Relaxed structures from a DFT study of the gas-phase reaction Al(CH3CH(CH3)O)(CH3)2 + SiCl(OSiH3)3 → Al(CH3)2Cl + Si(OSiH3)3(OCH(CH3)2); second reactant: a molecular model of a chloride, surface modeled: silica

They can include metastable forms and fragments. Learned potentials proposed many of the starting structures.

A free molecule (1 Cl, 9 H, 3 O and 4 Si atoms, singlet), relaxed in ωB97X-D3(BJ):
17
pbc="F F F"
Si -0.125 1.166 -2.769
H -0.789 0.62 -3.975
H 1.284 1.512 -3.077
H -0.844 2.376 -2.296
O -0.166 -0.002 -1.605
Si -0.059 -0.059 0
Cl 1.264 1.388 0.615
O 0.496 -1.494 0.477
Si 1.966 -2.238 0.554
H 2.811 -1.801 -0.585
H 1.736 -3.699 0.487
H 2.631 -1.887 1.832
O -1.49 0.24 0.673
Si -2.05 0.84 2.104
H -2.03 2.322 2.063
H -1.196 0.36 3.22
H -3.438 0.356 2.281

The products' complex (1 Al, 5 C, 1 Cl, 22 H, 4 O and 4 Si atoms, singlet), relaxed in ωB97X-D3(BJ):
37
pbc="F F F"
Al 1.315 1.542 0.562
C 0.298 3.111 0
H -0.241 2.937 -0.946
H -0.449 3.41 0.757
H 0.957 3.981 -0.157
C 2.149 1.413 2.329
H 2.406 0.374 2.602
H 3.102 1.969 2.301
H 1.557 1.845 3.155
C -2.085 0.373 1.733
H -2.072 1.418 1.391
H -2.744 -0.21 1.076
H -2.505 0.349 2.751
C -0.676 -0.193 1.766
H -0.083 0.371 2.496
C -0.586 -1.67 2.106
H 0.462 -2.001 2.114
H -1.004 -1.833 3.11
H -1.156 -2.286 1.395
O 0.011 0.082 0.487
Si 2.296 -2.502 -0.562
H 3.313 -2.228 -1.597
H 2.158 -3.97 -0.379
H 2.662 -1.89 0.737
O 0.815 -1.963 -1.05
Si -0.254 -0.778 -0.938
Cl 2.699 0.803 -0.948
O -1.742 -1.41 -0.864
Si -3.072 -1.207 -1.821
H -3.565 0.189 -1.71
H -4.109 -2.143 -1.327
H -2.739 -1.511 -3.234
O -0.223 0.276 -2.144
Si 0.622 0.74 -3.489
H 1.732 -0.2 -3.76
H 1.1 2.129 -3.328
H -0.348 0.684 -4.614

The reactants' complex (1 Al, 5 C, 1 Cl, 22 H, 4 O and 4 Si atoms, singlet), relaxed in ωB97X-D3(BJ):
37
pbc="F F F"
Al -0.056 1.795 0.359
C -1.753 2.33 1.155
H -2.285 3.079 0.543
H -1.6 2.79 2.147
H -2.434 1.472 1.29
C 1.392 3.034 -0.042
H 1.77 3.525 0.872
H 2.244 2.519 -0.517
H 1.075 3.842 -0.724
C -2.322 0.495 -2.028
H -2.717 -0.27 -1.346
H -2.586 1.489 -1.633
H -2.803 0.377 -3.011
C -0.814 0.352 -2.163
H -0.573 -0.647 -2.557
C -0.18 1.412 -3.05
H -0.584 1.349 -4.072
H 0.911 1.278 -3.091
H -0.394 2.423 -2.663
O -0.208 0.429 -0.857
Si -1.365 -3.217 0.637
H -1.481 -3.003 2.101
H -0.422 -4.33 0.367
H -2.699 -3.57 0.089
O -0.904 -1.828 -0.124
Si 0.489 -0.982 0.052
Cl 1.954 -1.231 -1.42
O 1.222 -2.032 1.168
Si 2.471 -3.1 1.173
H 2.426 -3.79 2.488
H 3.772 -2.398 1.043
H 2.337 -4.103 0.089
O 0.628 0.282 1.243
Si 1.253 0.049 2.791
H 1.131 1.407 3.381
H 2.679 -0.331 2.747
H 0.426 -0.898 3.562
